Relaxed structures: P21/m MoTe2(001) on Fm-3m Na2Te(110)

5 cells of MoTe2(001) on 3 of Na2Te(110), with [1-10] along [001]; the film is strained by +4.1% and −3.9% in the plane and +0.5% along its normal. The learned potential PET-MAD placed the film on the substrate, for up to three pairs of terminations. DFT then relaxed up to 6 Å on each side of the interface, with the rest of the substrate held and the rest of the film rigid, and the same atoms of each slab alone.

The interface (20 Mo, 48 Na and 64 Te atoms), relaxed in r2SCAN+rVV10:
132
Lattice="0 7.2235 0 -15.3233 0 0 0 0 46.08" pbc="T T F"
Te -12.759 3.611 7.131
Te -7.651 3.611 7.131
Te -2.543 3.611 7.131
Na -15.314 1.986 7.194
Na -10.206 1.986 7.194
Na -5.098 1.986 7.194
Na -15.314 5.235 7.198
Na -10.206 5.235 7.198
Na -5.099 5.235 7.198
Te -10.217 0.002 9.572
Te -5.109 0.002 9.572
Te -0.001 0.002 9.572
Na -12.768 1.823 9.639
Na -7.66 1.823 9.639
Na -2.553 1.823 9.639
Na -12.77 5.4 9.636
Na -7.663 5.4 9.636
Na -2.555 5.4 9.636
Na -10.216 1.806 12.18
Na -5.108 1.806 12.18
Na 0 1.806 12.18
Te -12.769 3.612 12.18
Te -7.662 3.612 12.18
Te -2.554 3.612 12.18
Na -10.216 5.418 12.18
Na -5.108 5.418 12.18
Na 0 5.418 12.18
Te -10.216 0 14.734
Te -5.108 0 14.734
Te 0 0 14.734
Na -12.769 1.806 14.734
Na -7.662 1.806 14.734
Na -2.554 1.806 14.734
Na -12.769 5.418 14.734
Na -7.662 5.418 14.734
Na -2.554 5.418 14.734
Na -10.216 1.806 17.288
Na -5.108 1.806 17.288
Na 0 1.806 17.288
Te -12.769 3.612 17.288
Te -7.662 3.612 17.288
Te -2.554 3.612 17.288
Na -10.216 5.418 17.288
Na -5.108 5.418 17.288
Na 0 5.418 17.288
Te -10.216 0 19.841
Te -5.108 0 19.841
Te 0 0 19.841
Na -12.769 1.806 19.841
Na -7.662 1.806 19.841
Na -2.554 1.806 19.841
Na -12.769 5.418 19.841
Na -7.662 5.418 19.841
Na -2.554 5.418 19.841
Na -10.197 1.856 22.32
Na -10.229 5.379 22.325
Na -5.115 1.816 22.393
Na -0.016 1.787 22.396
Te -7.645 3.609 22.446
Na -5.077 5.427 22.391
Na -0.007 5.393 22.389
Te -12.782 3.613 22.451
Te -2.556 3.608 22.473
Te -10.196 0.021 24.708
Na -12.776 1.642 24.822
Na -7.653 5.593 24.776
Te -5.113 0.041 24.892
Na -2.527 1.672 24.933
Te -15.32 7.147 24.882
Na -7.69 1.794 25.104
Na -12.731 5.43 25.074
Na -2.571 5.492 25.052
Te -2.481 3.369 27.927
Te -5.562 4.787 27.937
Te -8.614 6.241 27.939
Te -11.726 0.488 27.953
Te -14.695 1.989 27.968
Te -5.495 1.255 28.532
Te -8.552 2.697 28.487
Te -11.649 4.144 28.486
Te -14.661 5.579 28.537
Te -2.423 7.012 28.49
Mo -13.536 0.596 29.948
Mo -1.243 2.025 29.887
Mo -4.308 3.461 29.903
Mo -7.375 4.913 29.916
Mo -10.462 6.373 29.878
Mo -7.748 0.496 30.047
Mo -10.818 1.958 30.037
Mo -1.601 4.832 30.038
Mo -4.687 6.281 30.034
Mo -13.862 3.396 30.107
Te -3.506 1.275 31.416
Te -6.569 2.725 31.43
Te -9.638 4.18 31.428
Te -0.45 7.062 31.439
Te -12.671 5.637 31.471
Te -9.585 0.593 31.998
Te -12.622 2.044 32.047
Te -0.409 3.471 32.03
Te -3.451 4.932 32.002
Te -6.511 6.38 32.018
Te -2.158 0.05 35.011
Te -5.223 1.495 35.011
Te -8.287 2.94 35.011
Te -11.352 4.384 35.011
Te -14.417 5.829 35.011
Te -11.367 0.758 35.615
Te -14.432 2.203 35.615
Te -2.174 3.647 35.615
Te -5.238 5.092 35.615
Te -8.303 6.537 35.615
Mo -3.384 1.422 36.967
Mo -6.449 2.866 36.967
Mo -9.513 4.311 36.967
Mo -12.578 5.756 36.967
Mo -0.319 7.2 36.967
Mo -6.041 0.059 37.148
Mo -9.106 1.504 37.148
Mo -12.17 2.948 37.148
Mo -15.235 4.393 37.148
Mo -2.976 5.838 37.148
Te -13.385 0.72 38.526
Te -1.126 2.165 38.526
Te -4.191 3.609 38.526
Te -7.255 5.054 38.526
Te -10.32 6.499 38.526
Te -7.264 1.437 39.101
Te -10.329 2.881 39.101
Te -13.394 4.326 39.101
Te -1.135 5.771 39.101
Te -4.2 7.215 39.101

The strained slab of P21/m MoTe2(001) alone (20 Mo and 40 Te atoms), relaxed in r2SCAN+rVV10:
60
Lattice="0 7.2235 0 -15.3233 0 0 0 0 25.6" pbc="T T F"
Te -11.686 0.459 7.251
Te -14.75 1.905 7.25
Te -2.492 3.349 7.251
Te -5.557 4.793 7.25
Te -8.621 6.238 7.25
Te -5.505 1.213 7.813
Te -8.57 2.658 7.813
Te -11.634 4.103 7.813
Te -14.699 5.548 7.813
Te -2.44 6.992 7.813
Mo -13.521 0.558 9.208
Mo -1.261 2.002 9.208
Mo -4.327 3.447 9.208
Mo -7.391 4.891 9.208
Mo -10.456 6.336 9.208
Mo -7.762 0.477 9.369
Mo -10.826 1.922 9.369
Mo -13.891 3.368 9.369
Mo -1.633 4.812 9.369
Mo -4.697 6.256 9.369
Te -3.511 1.267 10.742
Te -6.576 2.712 10.742
Te -9.641 4.157 10.742
Te -12.705 5.602 10.742
Te -0.446 7.046 10.743
Te -9.601 0.559 11.325
Te -12.665 2.005 11.325
Te -0.407 3.449 11.325
Te -3.471 4.893 11.325
Te -6.536 6.338 11.325
Te -5.302 1.321 14.224
Te -8.367 2.766 14.224
Te -11.431 4.211 14.224
Te -14.496 5.655 14.224
Te -2.237 7.1 14.224
Te -11.447 0.585 14.828
Te -14.511 2.029 14.828
Te -2.253 3.474 14.828
Te -5.317 4.919 14.828
Te -8.382 6.363 14.828
Mo -3.463 1.248 16.18
Mo -6.528 2.693 16.18
Mo -9.592 4.137 16.18
Mo -12.657 5.582 16.18
Mo -0.398 7.027 16.18
Mo -9.185 1.33 16.36
Mo -12.249 2.775 16.36
Mo -15.314 4.219 16.36
Mo -3.056 5.664 16.36
Mo -6.12 7.109 16.36
Te -13.464 0.546 17.738
Te -1.205 1.991 17.738
Te -4.27 3.436 17.738
Te -7.335 4.88 17.738
Te -10.399 6.325 17.738
Te -7.344 1.263 18.314
Te -10.408 2.708 18.314
Te -13.473 4.152 18.314
Te -1.214 5.597 18.314
Te -4.279 7.042 18.314

The interface (20 Mo, 48 Na and 64 Te atoms), relaxed in r2SCAN+rVV10:
132
Lattice="0 7.2235 0 -15.3233 0 0 0 0 46.08" pbc="T T F"
Te -12.759 3.611 7.133
Te -7.651 3.611 7.133
Te -2.543 3.611 7.133
Na -15.314 1.986 7.195
Na -10.206 1.986 7.195
Na -5.098 1.986 7.195
Na -15.314 5.235 7.2
Na -10.206 5.235 7.2
Na -5.099 5.235 7.2
Te -10.217 0.002 9.573
Te -5.109 0.002 9.573
Te -0.001 0.002 9.573
Na -12.768 1.823 9.641
Na -7.66 1.823 9.641
Na -2.553 1.823 9.641
Na -12.77 5.4 9.638
Na -7.663 5.4 9.638
Na -2.555 5.4 9.638
Na -10.216 1.806 12.181
Na -5.108 1.806 12.181
Na 0 1.806 12.181
Te -12.769 3.612 12.181
Te -7.662 3.612 12.181
Te -2.554 3.612 12.181
Na -10.216 5.418 12.181
Na -5.108 5.418 12.181
Na 0 5.418 12.181
Te -10.216 0 14.735
Te -5.108 0 14.735
Te 0 0 14.735
Na -12.769 1.806 14.735
Na -7.662 1.806 14.735
Na -2.554 1.806 14.735
Na -12.769 5.418 14.735
Na -7.662 5.418 14.735
Na -2.554 5.418 14.735
Na -10.216 1.806 17.289
Na -5.108 1.806 17.289
Na 0 1.806 17.289
Te -12.769 3.612 17.289
Te -7.662 3.612 17.289
Te -2.554 3.612 17.289
Na -10.216 5.418 17.289
Na -5.108 5.418 17.289
Na 0 5.418 17.289
Te -10.216 0 19.843
Te -5.108 0 19.843
Te 0 0 19.843
Na -12.769 1.806 19.843
Na -7.662 1.806 19.843
Na -2.554 1.806 19.843
Na -12.769 5.418 19.843
Na -7.662 5.418 19.843
Na -2.554 5.418 19.843
Na -10.203 1.835 22.335
Na -10.235 5.363 22.322
Na -5.099 1.839 22.38
Na -0.035 1.798 22.394
Te -12.787 3.611 22.45
Te -7.653 3.61 22.45
Na -15.315 5.41 22.397
Na -5.096 5.438 22.392
Te -2.552 3.619 22.473
Te -10.234 7.185 24.722
Na -12.778 1.624 24.778
Na -7.648 5.573 24.831
Te -5.113 0.088 24.862
Na -2.584 5.566 24.917
Te 0.001 7.191 24.894
Na -2.539 1.745 25.065
Na -7.704 1.787 25.06
Na -12.752 5.428 25.11
Te -11.717 1.065 27.939
Te -14.769 2.512 27.936
Te -2.53 3.93 27.927
Te -5.635 5.308 27.966
Te -8.603 6.817 27.951
Te -2.592 0.283 28.488
Te -5.673 1.714 28.532
Te -8.687 3.153 28.478
Te -11.786 4.597 28.485
Te -14.84 6.038 28.527
Mo -9.869 0.928 29.879
Mo -12.958 2.388 29.921
Mo -0.702 3.837 29.902
Mo -3.769 5.276 29.89
Mo -6.789 6.7 29.948
Mo -0.328 1.016 30.024
Mo -3.412 2.468 30.034
Mo -9.519 5.341 30.026
Mo -12.587 6.806 30.04
Mo -6.476 3.902 30.098
Te -4.555 0.245 31.442
Te -10.689 3.128 31.428
Te -13.76 4.583 31.43
Te -1.5 6.031 31.415
Te -7.655 1.669 31.467
Te -13.834 0.904 32.012
Te -1.567 2.354 31.996
Te -4.613 3.813 32.025
Te -7.723 5.241 32.038
Te -10.756 6.694 31.991
Te -6.387 0.322 34.987
Te -9.452 1.766 34.987
Te -12.516 3.211 34.987
Te -0.258 4.656 34.987
Te -3.322 6.1 34.987
Te -0.251 1.045 35.594
Te -3.315 2.489 35.594
Te -6.38 3.934 35.594
Te -9.445 5.379 35.594
Te -12.509 6.823 35.594
Mo -8.227 0.388 36.94
Mo -11.292 1.833 36.94
Mo -14.357 3.277 36.94
Mo -2.098 4.722 36.94
Mo -5.163 6.167 36.94
Mo -2.505 0.306 37.127
Mo -5.57 1.751 37.127
Mo -8.634 3.195 37.127
Mo -11.699 4.64 37.127
Mo -14.764 6.085 37.127
Te -13.55 1.08 38.501
Te -1.291 2.525 38.501
Te -4.356 3.97 38.501
Te -7.421 5.414 38.501
Te -10.485 6.859 38.501
Te -4.349 0.363 39.077
Te -7.413 1.808 39.077
Te -10.478 3.253 39.077
Te -13.543 4.697 39.077
Te -1.284 6.142 39.077

The strained slab of P21/m MoTe2(001) alone (20 Mo and 40 Te atoms), relaxed in r2SCAN+rVV10:
60
Lattice="0 7.2235 0 -15.3233 0 0 0 0 25.6" pbc="T T F"
Te -11.731 0.996 7.232
Te -14.797 2.438 7.227
Te -2.536 3.885 7.231
Te -5.604 5.328 7.229
Te -8.668 6.771 7.229
Te -2.602 0.229 7.785
Te -5.666 1.673 7.788
Te -8.73 3.116 7.786
Te -11.797 4.563 7.786
Te -14.859 6.008 7.787
Mo -9.892 0.892 9.194
Mo -12.964 2.342 9.193
Mo -0.697 3.784 9.194
Mo -3.768 5.23 9.193
Mo -6.832 6.674 9.194
Mo -0.353 0.979 9.334
Mo -3.412 2.422 9.335
Mo -6.48 3.866 9.335
Mo -9.546 5.311 9.335
Mo -12.606 6.756 9.335
Te -4.582 0.204 10.723
Te -7.646 1.648 10.725
Te -10.712 3.091 10.722
Te -13.774 4.538 10.726
Te -1.518 5.983 10.722
Te -13.844 0.87 11.298
Te -1.584 2.317 11.301
Te -4.649 3.759 11.299
Te -7.715 5.204 11.3
Te -10.778 6.649 11.302
Te -6.425 0.222 14.224
Te -9.489 1.666 14.224
Te -12.554 3.111 14.224
Te -0.295 4.556 14.224
Te -3.36 6 14.224
Te -0.288 0.945 14.831
Te -3.353 2.389 14.831
Te -6.417 3.834 14.831
Te -9.482 5.279 14.831
Te -12.547 6.723 14.831
Mo -8.265 0.288 16.177
Mo -11.329 1.732 16.177
Mo -14.394 3.177 16.177
Mo -2.135 4.622 16.177
Mo -5.2 6.066 16.177
Mo -2.543 0.206 16.364
Mo -5.607 1.651 16.364
Mo -8.672 3.095 16.364
Mo -11.736 4.54 16.364
Mo -14.801 5.985 16.364
Te -13.588 0.98 17.738
Te -1.329 2.425 17.738
Te -4.394 3.87 17.738
Te -7.458 5.314 17.738
Te -10.523 6.759 17.738
Te -4.386 0.263 18.314
Te -7.451 1.708 18.314
Te -10.515 3.153 18.314
Te -13.58 4.597 18.314
Te -1.321 6.042 18.314
